Relaxed structures: Pnma Ni3B(011) on Fd-3m HfMo2(110)

1 cell of Ni3B(011) on 1 of HfMo2(110), with [100] along [1-10]; the film is strained by +3.7% and −3.9% in the plane and −0.1% along its normal. The learned potential PET-MAD placed the film on the substrate, for up to three pairs of terminations. DFT then relaxed up to 6 Å on each side of the interface, with the rest of the substrate held and the rest of the film rigid, and the same atoms of each slab alone.

The interface (16 B, 10 Hf, 20 Mo and 48 Ni atoms), relaxed in r2SCAN+rVV10:
94
Lattice="5.3282 0 0 0 7.5353 0 0 0 40.32" pbc="T T F"
Mo 1.347 4.705 7.022
Mo 4.012 4.718 7.029
Hf 0.004 1.958 7.075
Hf 2.664 7.462 7.075
Mo 2.671 2.847 8.162
Mo 0.002 6.579 8.167
Mo 1.33 0.94 9.532
Mo 3.995 0.946 9.532
Hf 0.001 3.805 9.587
Hf 2.663 5.62 9.588
Mo 2.662 2.804 10.913
Mo 5.327 6.613 10.914
Hf 2.664 0 12.213
Hf 0 1.884 12.213
Mo 1.332 4.71 12.213
Mo 3.996 4.71 12.213
Mo 2.664 2.826 13.545
Mo 0 6.593 13.545
Mo 1.328 0.954 14.88
Mo 4.004 0.965 14.882
Hf 5.326 3.775 14.887
Hf 2.65 5.647 14.864
Mo 2.673 2.834 16.22
Mo 0.004 6.615 16.206
Hf 2.659 0.017 17.432
Mo 3.948 4.781 17.458
Hf 0.051 1.916 17.616
Mo 1.337 4.696 17.58
Mo 2.931 2.769 18.939
Mo 0.193 6.607 18.927
Ni 3.783 0.599 19.633
Ni 4.907 4.306 19.618
B 0.995 3.052 19.801
B 2.328 6.772 19.824
Ni 1.356 1.025 20
Ni 2.014 4.836 20.145
Ni 4.804 2.312 20.891
Ni 3.912 6.092 20.884
B 5.026 0.258 21.245
B 3.641 3.986 21.199
Ni 2.045 2.82 21.555
Ni 1.265 6.637 21.558
Ni 3.141 0.669 21.95
Ni 0.188 4.442 21.96
Ni 0.488 1.242 22.826
Ni 2.829 5.004 22.789
Ni 3.932 2.85 23.096
Ni 4.715 6.614 23.105
B 2.362 1.67 23.505
B 0.964 5.439 23.512
Ni 1.286 3.327 23.838
Ni 2.042 7.092 23.836
Ni 3.956 0.867 24.477
Ni 4.692 4.631 24.476
B 5.025 2.54 24.819
B 3.63 6.308 24.818
Ni 1.275 1.345 25.2
Ni 2.053 5.112 25.199
Ni 3.145 2.948 25.508
Ni 0.182 6.716 25.507
Ni 0.482 3.534 26.403
Ni 2.844 7.302 26.401
Ni 4.714 1.37 26.711
Ni 3.94 5.138 26.712
B 0.964 0.176 27.092
B 2.361 3.945 27.092
Ni 2.037 1.854 27.435
Ni 1.288 5.622 27.435
Ni 3.954 3.157 28.081
Ni 4.7 6.925 28.082
B 3.63 1.053 28.412
B 5.025 4.82 28.412
Ni 1.286 3.645 28.815
Ni 2.042 7.411 28.814
Ni 0.168 1.498 29.106
Ni 3.16 5.266 29.108
Ni 2.806 2.028 29.96
Ni 0.519 5.796 29.96
Ni 4.676 3.64 30.293
Ni 3.978 7.41 30.293
B 0.94 2.489 30.769
B 2.384 6.258 30.768
Ni 1.188 0.41 30.996
Ni 2.136 4.177 30.995
Ni 4.578 1.671 31.77
Ni 4.074 5.438 31.765
B 3.719 3.438 32.102
B 4.934 7.205 32.103
Ni 2.198 2.166 32.364
Ni 1.126 5.933 32.362
Ni 0.336 3.669 32.521
Ni 2.989 7.435 32.521
Ni 0.751 0.581 33.364
Ni 2.575 4.35 33.362

The strained slab of Pnma Ni3B(011) alone (16 B and 48 Ni atoms), relaxed in r2SCAN+rVV10:
64
Lattice="5.3282 0 0 0 7.5353 0 0 0 26.88" pbc="T T F"
Ni 3.831 0.66 6.536
Ni 4.805 4.422 6.534
B 0.879 3.251 7.094
B 2.434 7.017 7.094
Ni 1.259 1.127 7.164
Ni 2.054 4.895 7.166
Ni 4.629 2.401 7.846
Ni 4.016 6.169 7.841
B 4.998 0.385 8.161
B 3.643 4.152 8.162
Ni 2.146 2.875 8.489
Ni 1.168 6.644 8.491
Ni 3.095 0.688 8.871
Ni 0.219 4.457 8.87
Ni 0.469 1.331 9.765
Ni 2.845 5.1 9.763
Ni 3.928 2.929 10.083
Ni 4.713 6.695 10.082
B 2.355 1.723 10.451
B 0.959 5.49 10.451
Ni 1.297 3.396 10.783
Ni 2.016 7.164 10.784
Ni 3.939 0.937 11.439
Ni 4.703 4.705 11.44
B 5.019 2.613 11.779
B 3.624 6.382 11.778
Ni 1.269 1.419 12.16
Ni 2.046 5.186 12.159
Ni 3.139 3.022 12.469
Ni 0.175 6.79 12.468
Ni 0.476 3.608 13.363
Ni 2.837 7.376 13.361
Ni 4.707 1.444 13.672
Ni 3.934 5.212 13.673
B 0.958 0.25 14.053
B 2.355 4.018 14.053
Ni 2.031 1.928 14.396
Ni 1.282 5.696 14.396
Ni 3.947 3.231 15.042
Ni 4.694 6.999 15.043
B 3.624 1.127 15.373
B 5.018 4.894 15.372
Ni 1.279 3.718 15.776
Ni 2.035 7.485 15.775
Ni 0.162 1.572 16.067
Ni 3.153 5.34 16.068
Ni 2.799 2.102 16.92
Ni 0.513 5.87 16.921
Ni 4.67 3.714 17.254
Ni 3.971 7.483 17.254
B 0.933 2.563 17.729
B 2.377 6.331 17.729
Ni 1.181 0.484 17.956
Ni 2.13 4.251 17.956
Ni 4.572 1.744 18.731
Ni 4.067 5.512 18.726
B 3.712 3.512 19.062
B 4.928 7.279 19.064
Ni 2.191 2.24 19.324
Ni 1.12 6.007 19.323
Ni 0.33 3.743 19.481
Ni 2.982 7.508 19.482
Ni 0.745 0.654 20.324
Ni 2.569 4.424 20.323

The interface (16 B, 10 Hf, 20 Mo and 48 Ni atoms), relaxed in r2SCAN+rVV10:
94
Lattice="5.3282 0 0 0 7.5353 0 0 0 40.32" pbc="T T F"
Mo 2.678 2.856 7
Mo 0.01 6.558 6.995
Mo 1.338 0.939 8.092
Mo 4 0.94 8.096
Hf 0.005 3.778 8.169
Hf 2.67 5.647 8.164
Mo 2.667 2.85 9.446
Mo 0.004 6.57 9.448
Hf 2.665 0.003 10.762
Hf 0 1.888 10.764
Mo 1.333 4.71 10.784
Mo 3.997 4.71 10.782
Mo 2.664 2.826 12.086
Mo 0 6.593 12.086
Mo 1.332 0.942 13.418
Mo 3.996 0.942 13.418
Hf 0 3.768 13.418
Hf 2.664 5.651 13.418
Mo 5.321 6.595 14.734
Mo 2.658 2.822 14.75
Hf 2.654 0.009 16.111
Hf 5.321 1.864 16.075
Mo 1.343 4.698 16.08
Mo 3.99 4.721 16.082
Mo 5.286 6.587 17.408
Mo 2.672 2.812 17.466
Hf 0.067 3.766 18.554
Mo 1.216 0.827 18.69
Mo 3.995 1.053 18.755
Hf 2.607 5.624 18.799
Ni 4.922 6.181 19.968
Ni 2.061 2.534 20.196
Ni 3.939 3.919 20.515
Ni 2.778 0.178 20.618
B 0.064 2.524 20.707
B 1.361 6.419 20.926
Ni 0.995 4.441 21.066
Ni 0.33 0.616 21.151
Ni 3.792 1.924 21.83
Ni 3.003 5.655 21.771
B 2.616 3.586 22.141
B 4.019 7.39 22.223
Ni 1.038 2.432 22.521
Ni 0.223 6.163 22.538
Ni 2.119 0.217 22.918
Ni 4.487 4.012 22.907
Ni 1.84 4.593 23.731
Ni 4.808 0.826 23.781
Ni 2.919 2.423 24.052
Ni 3.695 6.189 24.066
B 1.351 1.246 24.466
B 5.285 5.006 24.46
Ni 0.283 2.909 24.792
Ni 1.022 6.663 24.796
Ni 2.943 0.439 25.432
Ni 3.69 4.208 25.433
B 4.014 2.117 25.776
B 2.619 5.885 25.775
Ni 0.264 0.923 26.157
Ni 1.042 4.69 26.156
Ni 2.134 2.526 26.465
Ni 4.499 6.293 26.464
Ni 4.799 3.112 27.36
Ni 1.833 6.88 27.358
Ni 3.703 0.947 27.669
Ni 2.929 4.716 27.669
B 1.351 3.522 28.049
B 5.282 7.288 28.049
Ni 1.026 1.431 28.392
Ni 0.278 5.2 28.392
Ni 2.931 2.734 29.019
Ni 3.7 6.503 29.02
B 2.62 0.632 29.371
B 4.013 4.4 29.371
Ni 0.284 3.223 29.773
Ni 1.02 6.99 29.772
Ni 4.492 1.08 30.059
Ni 2.141 4.848 30.06
Ni 1.79 1.608 30.926
Ni 4.841 5.377 30.926
Ni 3.665 3.216 31.209
Ni 2.967 6.984 31.208
B 5.258 2.066 31.737
B 1.373 5.834 31.736
Ni 1.134 3.762 31.98
Ni 0.169 7.53 31.981
Ni 3.58 1.223 32.71
Ni 3.051 4.99 32.708
B 2.664 2.993 32.968
B 3.967 6.761 32.968
Ni 1.185 1.75 33.303
Ni 0.12 5.518 33.302
Ni 4.603 3.253 33.378
Ni 2.029 7.021 33.379

The strained slab of Pnma Ni3B(011) alone (16 B and 48 Ni atoms), relaxed in r2SCAN+rVV10:
64
Lattice="5.3282 0 0 0 7.5353 0 0 0 26.88" pbc="T T F"
Ni 2.76 0.146 7.038
Ni 1.924 2.387 6.953
Ni 3.836 3.913 7.038
Ni 4.671 6.155 6.953
B 5.309 2.664 7.372
B 1.286 6.431 7.371
Ni 0.364 0.665 7.63
Ni 0.903 4.432 7.63
Ni 3.779 1.89 8.362
Ni 2.816 5.658 8.361
B 2.581 3.583 8.595
B 4.015 7.35 8.596
Ni 0.985 2.437 9.136
Ni 0.283 6.205 9.136
Ni 2.146 0.269 9.417
Ni 4.45 4.037 9.416
Ni 4.788 0.791 10.282
Ni 1.808 4.559 10.282
Ni 2.932 2.416 10.574
Ni 3.665 6.183 10.573
B 1.334 1.247 10.988
B 5.263 5.014 10.988
Ni 0.241 2.907 11.328
Ni 1.027 6.674 11.328
Ni 2.925 0.44 11.958
Ni 3.672 4.209 11.959
B 3.997 2.118 12.303
B 2.601 5.886 12.301
Ni 0.246 0.924 12.683
Ni 1.024 4.691 12.682
Ni 2.116 2.527 12.992
Ni 4.481 6.294 12.991
Ni 4.781 3.113 13.886
Ni 1.815 6.881 13.884
Ni 3.685 0.949 14.195
Ni 2.911 4.717 14.196
B 1.333 3.523 14.576
B 5.264 7.29 14.576
Ni 1.008 1.433 14.919
Ni 0.26 5.201 14.919
Ni 2.913 2.735 15.546
Ni 3.682 6.504 15.546
B 2.602 0.634 15.898
B 3.995 4.401 15.897
Ni 0.266 3.224 16.3
Ni 1.002 6.991 16.298
Ni 4.474 1.081 16.585
Ni 2.123 4.849 16.586
Ni 1.772 1.609 17.452
Ni 4.823 5.378 17.453
Ni 3.647 3.217 17.735
Ni 2.949 6.985 17.735
B 5.24 2.067 18.263
B 1.355 5.835 18.263
Ni 1.116 3.763 18.506
Ni 0.151 7.531 18.507
Ni 3.563 1.224 19.236
Ni 3.033 4.991 19.234
B 2.646 2.994 19.495
B 3.949 6.762 19.494
Ni 1.167 1.751 19.83
Ni 0.102 5.519 19.828
Ni 4.585 3.254 19.904
Ni 2.011 7.022 19.905

The interface (16 B, 10 Hf, 20 Mo and 48 Ni atoms), relaxed in r2SCAN+rVV10:
94
Lattice="5.3282 0 0 0 7.5353 0 0 0 40.32" pbc="T T F"
Mo 1.347 4.705 7.217
Mo 4.012 4.718 7.224
Hf 0.004 1.958 7.27
Hf 2.664 7.462 7.27
Mo 2.671 2.847 8.357
Mo 0.002 6.579 8.362
Mo 1.33 0.94 9.727
Mo 3.995 0.946 9.727
Hf 0.001 3.805 9.782
Hf 2.663 5.62 9.783
Mo 2.662 2.804 11.108
Mo 5.327 6.613 11.109
Hf 2.664 0 12.408
Hf 0 1.884 12.408
Mo 1.332 4.71 12.408
Mo 3.996 4.71 12.408
Mo 2.664 2.826 13.74
Mo 0 6.593 13.74
Mo 1.337 0.932 15.066
Mo 4.003 0.929 15.063
Hf 0.012 3.759 15.073
Hf 2.667 5.631 15.058
Mo 2.664 2.802 16.394
Mo 0.016 6.573 16.406
Hf 2.672 7.498 17.647
Mo 3.997 4.657 17.674
Hf 0.039 1.858 17.756
Mo 1.345 4.688 17.782
Mo 2.663 2.766 19.025
Mo 5.144 6.53 19.028
Ni 5.126 3.693 19.861
Ni 4.243 1.249 20.121
Ni 3.038 5.162 20.069
Ni 2.167 7.439 20.062
B 1.651 3.912 20.748
B 0.341 0.142 20.939
Ni 1.263 1.891 20.938
Ni 0.737 5.631 21.095
Ni 3.337 3.08 21.532
Ni 3.992 6.83 21.573
B 2.966 1.052 21.85
B 4.353 4.809 21.831
Ni 0.53 3.59 22.359
Ni 1.496 7.388 22.462
Ni 4.83 1.38 22.619
Ni 2.532 5.143 22.649
Ni 2.208 1.994 23.518
Ni 5.152 5.742 23.531
Ni 4.04 3.581 23.86
Ni 3.344 7.351 23.872
B 0.314 2.393 24.22
B 1.717 6.166 24.245
Ni 0.626 0.306 24.6
Ni 1.389 4.067 24.571
Ni 4.049 1.606 25.224
Ni 3.302 5.373 25.222
B 2.979 3.284 25.566
B 4.374 7.051 25.567
Ni 1.401 2.088 25.947
Ni 0.624 5.857 25.948
Ni 4.859 3.692 26.255
Ni 2.494 7.459 26.256
Ni 2.192 4.278 27.149
Ni 5.159 0.51 27.151
Ni 3.289 2.114 27.46
Ni 4.063 5.881 27.459
B 1.71 0.92 27.84
B 0.313 4.687 27.84
Ni 0.637 2.598 28.183
Ni 1.386 6.365 28.183
Ni 3.291 0.132 28.81
Ni 4.06 3.901 28.811
B 4.372 1.798 29.162
B 2.979 5.566 29.162
Ni 0.644 0.622 29.564
Ni 1.38 4.389 29.563
Ni 4.852 6.013 29.849
Ni 2.501 2.246 29.851
Ni 5.201 2.775 30.717
Ni 2.15 6.542 30.716
Ni 4.024 0.614 30.999
Ni 3.327 4.382 30.999
B 1.732 3.233 31.527
B 0.29 7 31.527
Ni 1.494 1.16 31.77
Ni 0.529 4.928 31.771
Ni 3.411 2.388 32.499
Ni 3.94 6.157 32.5
B 3.024 0.392 32.759
B 4.327 4.159 32.758
Ni 0.48 2.916 33.093
Ni 1.544 6.684 33.094
Ni 4.962 0.651 33.168
Ni 2.389 4.419 33.169
